Relaxed surfaces of Ca3PtIr3Si4Ge2Lu3 (Cm)

Miller indices refer to the conventional cell with roughly a = 10.7 Å, b = 4.2 Å, c = 13.7 Å, beta = 90.1°. A slab's termination, or an adsorbate's site, needn't be the most stable one. Unless it was free, the lattice is the bulk crystal's, which may come from another functional.

A (001) slab (3 Ca, 2 Ge, 3 Ir, 3 Lu, 1 Pt and 4 Si atoms), relaxed in r2SCAN with the first 5 atoms held:
16
Lattice="4.1914 0 0 -2.0957 5.2427 0 0 0 27.2094" pbc="T T F"
Lu 0 1.56 12.682
Ge 2.096 3.642 12.706
Lu 0 4.475 14.529
Ir 2.096 2.183 14.929
Si 0 1.164 15.526
Ca 2.096 0.99 7.596
Pt 0 3.069 8.504
Si 2.096 4.079 8.741
Si 0 1.105 9.848
Ir 2.096 2.174 10.473
Lu 0 4.498 10.906
Si 2.096 3.983 16.599
Ir 0 2.982 17.045
Ca 2.096 0.793 17.704
Ge 0 1.907 19.404
Ca 2.096 3.931 19.721

A (001) slab (3 Ca, 2 Ge, 3 Ir, 3 Lu, 1 Pt and 4 Si atoms), relaxed in r2SCAN with the first 6 atoms held:
16
Lattice="4.1914 0 0 -2.0957 5.2427 0 0 0 27.317" pbc="T T F"
Si 2.096 3.977 10.841
Si 0 1.234 11.813
Ir 2.096 2.112 12.584
Lu 0 4.418 12.775
Lu 0 1.56 14.688
Ge 2.096 3.642 14.712
Ca 2.096 3.898 7.59
Ge 0 1.795 7.781
Ca 2.096 0.846 9.624
Pt 0 3.101 10.026
Lu 0 4.5 16.542
Ir 2.096 2.207 16.937
Si 0 1.169 17.541
Si 2.096 4.089 18.76
Ir 0 3.12 18.872
Ca 2.096 1.038 19.797

A (100) slab (6 Ca, 4 Ge, 6 Ir, 6 Lu, 2 Pt and 8 Si atoms), relaxed in r2SCAN with the first 16 atoms held:
32
Lattice="4.1914 0 0 0 13.8951 0 0 0 24.1292" pbc="T T F"
Ir 2.096 6.002 9.804
Pt 2.096 1.27 9.98
Ge 0 10.363 10.433
Ca 0 3.48 10.666
Si 0 0.34 10.765
Si 0 6.52 10.779
Lu 2.096 12.301 11.208
Lu 2.096 8.54 11.267
Ca 2.096 5.38 12.863
Ca 2.096 1.555 12.969
Si 0 7.545 13.199
Si 0 13.264 13.265
Lu 0 10.389 13.593
Ge 0 3.562 13.851
Ir 2.096 12.494 14.144
Ir 2.096 8.142 14.218
Ca 0 5.438 7.514
Ca 0 1.552 7.682
Si 2.096 7.634 8.058
Si 2.096 13.286 8.308
Lu 2.096 10.432 8.379
Ge 2.096 3.59 8.546
Ir 0 8.14 9.045
Ir 0 12.453 8.965
Ir 0 6.011 15.03
Pt 0 1.36 15.223
Ge 2.096 10.365 15.71
Si 2.096 0.417 15.911
Ca 2.096 3.52 16.018
Si 2.096 6.495 16.044
Lu 0 12.393 16.222
Lu 0 8.495 16.4
